Relaxed structures from a DFT study of Si at the Σ7 (21-30)[0001] symmetric tilt grain boundary in hcp Ru

They can include metastable forms and reference structures, such as a clean host or a free molecule. Learned potentials proposed many of the starting structures, and made any amorphous part.

A slab (Ru107Si, net moment 4.2 μB), relaxed in r2SCAN with the first 16 atoms held:
108
Lattice="4.2623 7.1544 0 -4.2623 7.1544 0 0 0 36.46" pbc="T T F"
Ru 1.067 2.347 16.278
Ru 1.067 9.502 16.278
Ru -1.064 6.462 17.182
Ru 3.198 6.462 17.182
Ru 1.067 4.999 17.436
Ru 1.067 12.153 17.436
Ru -1.064 8.826 17.639
Ru 3.198 8.826 17.639
Ru 1.067 2.718 18.807
Ru -1.064 4.32 18.838
Ru 1.067 9.873 18.807
Ru -1.064 11.473 18.838
Ru -3.195 7.293 19.244
Ru 1.067 7.293 19.244
Ru -1.064 8.841 20.022
Ru 3.198 8.842 20.022
Ru -1.064 4.464 6.503
Ru 1.091 2.914 6.748
Ru 1.043 10.068 6.748
Si -1.064 11.515 6.7
Ru -1.064 6.93 7.33
Ru 3.198 6.959 7.298
Ru -3.215 5.421 7.567
Ru 1.086 5.421 7.567
Ru -1.064 2.326 8.117
Ru -1.064 9.481 8.184
Ru -3.192 8.015 8.427
Ru 1.063 8.015 8.427
Ru -1.064 4.939 9.019
Ru -1.064 12.075 9.101
Ru 1.046 3.402 9.309
Ru 1.088 10.556 9.309
Ru -1.064 7.47 9.895
Ru 3.198 7.461 9.87
Ru -3.196 5.945 10.209
Ru 1.068 5.945 10.209
Ru -1.064 2.881 10.798
Ru -1.064 10.025 10.797
Ru -3.2 8.491 11.065
Ru 1.072 8.491 11.065
Ru -1.064 5.439 11.718
Ru 3.198 5.445 11.727
Ru 1.067 3.907 11.992
Ru 1.066 11.061 11.992
Ru -1.064 7.974 12.54
Ru 3.198 7.979 12.539
Ru -3.197 6.457 12.911
Ru 1.068 6.457 12.911
Ru -1.064 3.383 13.446
Ru -1.064 10.541 13.456
Ru 1.068 1.852 13.682
Ru 1.065 9.006 13.682
Ru -1.064 5.928 14.387
Ru 3.198 5.927 14.383
Ru 1.065 4.403 14.682
Ru 1.069 11.558 14.682
Ru -1.064 8.488 15.116
Ru 3.198 8.492 15.114
Ru -3.196 6.97 15.55
Ru 1.068 6.97 15.55
Ru -1.064 3.915 16.168
Ru -1.064 11.072 16.166
Ru 1.067 4.815 20.316
Ru 1.067 11.969 20.316
Ru -1.064 6.303 20.596
Ru 3.198 6.303 20.595
Ru 1.067 2.237 21.374
Ru 1.067 9.391 21.374
Ru -1.064 3.786 21.547
Ru -1.064 10.94 21.547
Ru -3.195 6.846 22.091
Ru 1.067 6.846 22.091
Ru -1.064 8.364 22.531
Ru 3.198 8.364 22.53
Ru 1.067 4.297 23.026
Ru 1.067 11.452 23.026
Ru -1.064 5.836 23.304
Ru 3.198 5.836 23.304
Ru -3.196 8.879 23.977
Ru 1.067 8.879 23.977
Ru -1.064 3.268 24.227
Ru -1.064 10.422 24.227
Ru -3.196 6.34 24.779
Ru 1.067 6.34 24.779
Ru -1.064 7.862 25.15
Ru 3.198 7.862 25.15
Ru 1.067 3.785 25.695
Ru 1.067 10.94 25.695
Ru -1.064 5.311 25.961
Ru -1.064 12.465 25.961
Ru -3.196 8.411 26.614
Ru 1.067 8.412 26.614
Ru -1.064 2.787 26.908
Ru -1.064 9.941 26.908
Ru -3.196 5.828 27.437
Ru 1.067 5.828 27.437
Ru -1.065 7.342 27.794
Ru 3.198 7.342 27.794
Ru 1.067 3.289 28.35
Ru 1.067 10.444 28.35
Ru -1.064 4.815 28.642
Ru -1.065 11.97 28.642
Ru -3.196 7.735 29.193
Ru 1.067 7.734 29.193
Ru -1.064 2.222 29.443
Ru -1.065 9.376 29.443
Ru -3.196 5.503 29.959
Ru 1.067 5.503 29.958

A slab (Ru108Si, net moment 4.7 μB), relaxed in r2SCAN with the first 16 atoms held:
109
Lattice="4.2623 7.1544 0 -4.2623 7.1544 0 0 0 36.46" pbc="T T F"
Ru 1.067 2.347 16.278
Ru 1.067 9.502 16.278
Ru -1.064 6.462 17.182
Ru 3.198 6.462 17.182
Ru 1.067 4.999 17.436
Ru 1.067 12.153 17.436
Ru -1.064 8.826 17.639
Ru 3.198 8.826 17.639
Ru 1.067 2.718 18.807
Ru -1.064 4.32 18.838
Ru 1.067 9.873 18.807
Ru -1.064 11.473 18.838
Ru -3.195 7.293 19.244
Ru 1.067 7.293 19.244
Ru -1.064 8.841 20.022
Ru 3.198 8.842 20.022
Si -1.064 9.052 5.881
Ru -1.064 4.438 6.493
Ru -1.064 11.589 6.485
Ru 1.073 2.887 6.732
Ru 1.061 10.042 6.732
Ru -1.064 6.968 7.216
Ru 3.198 6.919 7.308
Ru -3.181 5.448 7.568
Ru 1.053 5.448 7.568
Ru -1.064 2.338 8.139
Ru -1.064 9.512 8.231
Ru -3.204 7.997 8.437
Ru 1.076 7.997 8.437
Ru -1.064 4.912 9.029
Ru -1.064 12.081 9.012
Ru 1.062 3.404 9.307
Ru 1.072 10.559 9.307
Ru -1.064 7.461 9.887
Ru 3.198 7.468 9.891
Ru -3.188 5.943 10.21
Ru 1.06 5.942 10.211
Ru -1.064 2.878 10.793
Ru -1.064 10.039 10.823
Ru -3.195 8.488 11.06
Ru 1.067 8.488 11.06
Ru -1.064 5.438 11.722
Ru 3.198 5.44 11.721
Ru 1.068 3.911 11.998
Ru 1.066 11.066 11.998
Ru -1.064 7.976 12.534
Ru 3.198 7.979 12.532
Ru -3.197 6.454 12.909
Ru 1.068 6.454 12.909
Ru -1.064 3.383 13.448
Ru -1.064 10.54 13.454
Ru 1.067 1.852 13.683
Ru 1.067 9.007 13.683
Ru -1.064 5.927 14.389
Ru 3.198 5.927 14.39
Ru 1.066 4.401 14.679
Ru 1.068 11.555 14.679
Ru -1.064 8.486 15.116
Ru 3.198 8.488 15.115
Ru -3.195 6.969 15.55
Ru 1.067 6.969 15.55
Ru -1.064 3.917 16.168
Ru -1.064 11.072 16.169
Ru 1.067 4.814 20.316
Ru 1.067 11.969 20.316
Ru -1.064 6.302 20.596
Ru 3.198 6.302 20.596
Ru 1.067 2.235 21.374
Ru 1.067 9.389 21.374
Ru -1.064 3.785 21.547
Ru -1.064 10.939 21.547
Ru -3.195 6.844 22.091
Ru 1.067 6.844 22.091
Ru -1.064 8.362 22.53
Ru 3.198 8.362 22.531
Ru 1.067 4.295 23.026
Ru 1.067 11.45 23.026
Ru -1.064 5.834 23.305
Ru 3.198 5.834 23.304
Ru -3.195 8.877 23.977
Ru 1.067 8.877 23.977
Ru -1.064 3.265 24.227
Ru -1.064 10.419 24.227
Ru -3.196 6.338 24.78
Ru 1.067 6.338 24.78
Ru 3.198 7.859 25.15
Ru -1.064 7.859 25.15
Ru 1.067 3.783 25.695
Ru 1.067 10.937 25.695
Ru -1.064 5.308 25.961
Ru -1.064 12.463 25.961
Ru -3.195 8.409 26.614
Ru 1.067 8.409 26.614
Ru -1.064 2.784 26.908
Ru -1.064 9.938 26.908
Ru -3.196 5.825 27.438
Ru 1.067 5.825 27.438
Ru -1.064 7.339 27.794
Ru 3.198 7.339 27.794
Ru 1.067 3.286 28.35
Ru 1.067 10.441 28.35
Ru -1.064 4.813 28.643
Ru -1.064 11.966 28.643
Ru -3.195 7.731 29.194
Ru 1.067 7.731 29.194
Ru -1.064 2.218 29.443
Ru -1.064 9.373 29.443
Ru -3.195 5.5 29.959
Ru 1.067 5.5 29.959

A slab (Ru107Si, net moment 6.8 μB), relaxed in r2SCAN with the first 16 atoms held:
108
Lattice="4.2623 7.1544 0 -4.2623 7.1544 0 0 0 36.46" pbc="T T F"
Ru 1.067 2.347 16.278
Ru 1.067 9.502 16.278
Ru -1.064 6.462 17.182
Ru 3.198 6.462 17.182
Ru 1.067 4.999 17.436
Ru 1.067 12.153 17.436
Ru -1.064 8.826 17.639
Ru 3.198 8.826 17.639
Ru 1.067 2.718 18.807
Ru -1.064 4.32 18.838
Ru 1.067 9.873 18.807
Ru -1.064 11.473 18.838
Ru -3.195 7.293 19.244
Ru 1.067 7.293 19.244
Ru -1.064 8.841 20.022
Ru 3.198 8.842 20.022
Ru -1.064 4.442 6.503
Ru -1.064 11.597 6.503
Ru 1.067 2.882 6.757
Ru 1.067 10.037 6.757
Ru -1.064 6.93 7.323
Ru 3.198 6.93 7.323
Ru -3.195 5.443 7.581
Ru 1.067 5.443 7.581
Ru -1.064 2.341 8.143
Ru -1.064 9.495 8.143
Ru -3.195 8.003 8.433
Ru 1.067 8.003 8.432
Ru -1.064 4.934 9.028
Ru -1.064 12.088 9.028
Ru 1.067 3.41 9.304
Ru 1.067 10.564 9.304
Ru -1.064 7.469 9.899
Ru 3.198 7.469 9.899
Ru -3.195 5.951 10.221
Ru 1.067 5.951 10.221
Ru -1.064 2.875 10.799
Ru -1.064 10.029 10.799
Ru -3.195 8.494 11.066
Ru 1.067 8.494 11.066
Ru -1.064 5.438 11.723
Ru 3.198 5.438 11.723
Ru 1.067 3.908 11.991
Ru 1.067 11.062 11.99
Ru -1.064 7.978 12.538
Ru 3.198 7.978 12.538
Ru -3.195 6.454 12.91
Ru 1.067 6.455 12.911
Ru -1.064 3.386 13.449
Ru -1.064 10.541 13.449
Ru 1.067 1.853 13.683
Ru 1.067 9.008 13.683
Ru -1.064 5.928 14.39
Ru 3.198 5.928 14.39
Ru 1.067 4.403 14.683
Ru 1.067 11.557 14.684
Ru -1.064 8.488 15.116
Ru 3.198 8.488 15.116
Ru -3.195 6.971 15.552
Ru 1.067 6.971 15.552
Ru -1.064 3.916 16.168
Ru -1.064 11.07 16.168
Ru 1.067 4.815 20.319
Ru 1.067 11.969 20.318
Ru -1.064 6.304 20.599
Ru 3.198 6.304 20.599
Ru 1.067 2.236 21.375
Ru 1.067 9.391 21.376
Ru -1.064 3.785 21.547
Ru -1.065 10.939 21.547
Ru -3.195 6.849 22.098
Ru 1.067 6.844 22.1
Ru -1.064 8.363 22.532
Ru 3.198 8.363 22.532
Ru 1.067 4.295 23.026
Ru 1.067 11.448 23.028
Ru -1.065 5.833 23.302
Ru 3.198 5.832 23.302
Ru -3.195 8.878 23.974
Ru 1.067 8.886 23.975
Ru -1.062 3.268 24.23
Ru -1.067 10.422 24.23
Ru -3.195 6.339 24.784
Ru 1.067 6.337 24.772
Ru -1.063 7.864 25.149
Ru 3.197 7.864 25.149
Ru 1.067 3.783 25.712
Ru 1.067 10.94 25.697
Ru -1.066 5.311 25.97
Ru -1.062 12.465 25.97
Ru -3.195 8.407 26.619
Ru 1.067 8.397 26.64
Ru -1.061 2.779 26.918
Ru -1.068 9.933 26.918
Ru -3.195 5.837 27.438
Ru 1.067 5.865 27.381
Ru -1.074 7.349 27.77
Ru 3.208 7.349 27.77
Ru 1.067 3.278 28.383
Ru 1.067 10.438 28.353
Ru -1.084 4.802 28.655
Ru -1.044 11.956 28.655
Ru -3.196 7.744 29.209
Ru 1.067 7.801 29.222
Ru -1.074 2.194 29.436
Ru -1.055 9.348 29.436
Si 1.067 5.409 29.733
Ru -3.195 5.486 29.959

A slab (Ru107Si, net moment 5.7 μB), relaxed in r2SCAN with the first 16 atoms held:
108
Lattice="4.2623 7.1544 0 -4.2623 7.1544 0 0 0 36.46" pbc="T T F"
Ru 1.067 2.347 16.278
Ru 1.067 9.502 16.278
Ru -1.064 6.462 17.182
Ru 3.198 6.462 17.182
Ru 1.067 4.999 17.436
Ru 1.067 12.153 17.436
Ru -1.064 8.826 17.639
Ru 3.198 8.826 17.639
Ru 1.067 2.718 18.807
Ru -1.064 4.32 18.838
Ru 1.067 9.873 18.807
Ru -1.064 11.473 18.838
Ru -3.195 7.293 19.244
Ru 1.067 7.293 19.244
Ru -1.064 8.841 20.022
Ru 3.198 8.842 20.022
Si 1.067 4.74 5.284
Ru -1.041 4.442 6.458
Ru -1.087 11.596 6.458
Ru 1.067 2.808 6.756
Ru 1.067 10.055 6.757
Ru -1.08 6.955 7.315
Ru 3.214 6.955 7.315
Ru -3.195 5.43 7.571
Ru 1.067 5.48 7.605
Ru -1.057 2.342 8.138
Ru -1.071 9.496 8.138
Ru 1.067 8.012 8.427
Ru -3.195 7.99 8.452
Ru -1.061 4.942 9.02
Ru -1.067 12.097 9.02
Ru 1.067 3.409 9.303
Ru 1.067 10.576 9.288
Ru -1.063 7.467 9.9
Ru 3.197 7.467 9.9
Ru -3.195 5.947 10.213
Ru 1.067 5.946 10.236
Ru -1.063 2.879 10.79
Ru -1.065 10.034 10.79
Ru -3.195 8.492 11.067
Ru 1.067 8.498 11.059
Ru -1.067 5.437 11.723
Ru 3.201 5.437 11.723
Ru 1.067 3.909 11.992
Ru 1.067 11.058 11.99
Ru -1.064 7.981 12.539
Ru 3.198 7.981 12.539
Ru -3.195 6.455 12.907
Ru 1.067 6.456 12.907
Ru -1.064 3.383 13.449
Ru -1.065 10.538 13.449
Ru 1.067 1.852 13.685
Ru 1.067 9.009 13.683
Ru -1.064 5.928 14.384
Ru 3.197 5.928 14.384
Ru 1.067 4.403 14.681
Ru 1.067 11.556 14.679
Ru -1.064 8.486 15.117
Ru 3.198 8.486 15.116
Ru -3.195 6.969 15.552
Ru 1.067 6.97 15.552
Ru -1.065 3.917 16.165
Ru -1.064 11.071 16.165
Ru 1.067 4.815 20.318
Ru 1.067 11.971 20.314
Ru -1.063 6.303 20.599
Ru 3.198 6.303 20.599
Ru 1.067 2.237 21.374
Ru 1.067 9.391 21.373
Ru -1.065 3.786 21.544
Ru -1.063 10.941 21.544
Ru -3.195 6.847 22.093
Ru 1.067 6.846 22.1
Ru -1.063 8.362 22.533
Ru 3.197 8.362 22.532
Ru 1.067 4.296 23.022
Ru 1.067 11.451 23.025
Ru -1.06 5.835 23.304
Ru 3.195 5.835 23.304
Ru -3.195 8.883 23.974
Ru 1.067 8.881 23.974
Ru -1.063 3.268 24.218
Ru -1.065 10.422 24.218
Ru -3.195 6.337 24.78
Ru 1.068 6.335 24.807
Ru -1.065 7.859 25.144
Ru 3.2 7.859 25.144
Ru 1.068 3.787 25.697
Ru 1.068 10.945 25.683
Ru -1.062 5.311 25.973
Ru -1.066 12.465 25.973
Ru -3.195 8.414 26.618
Ru 1.068 8.39 26.625
Ru -1.062 2.779 26.895
Ru -1.065 9.934 26.894
Ru -3.195 5.839 27.428
Ru 1.068 5.838 27.478
Ru -1.068 7.337 27.786
Ru 3.203 7.337 27.786
Ru 1.068 3.328 28.329
Ru 1.068 10.394 28.362
Ru -1.11 4.79 28.604
Ru -1.016 11.945 28.604
Ru -3.195 7.733 29.208
Ru 1.068 7.88 29.162
Ru -1.001 2.255 29.422
Ru -1.126 9.409 29.422
Ru -3.194 5.452 29.943
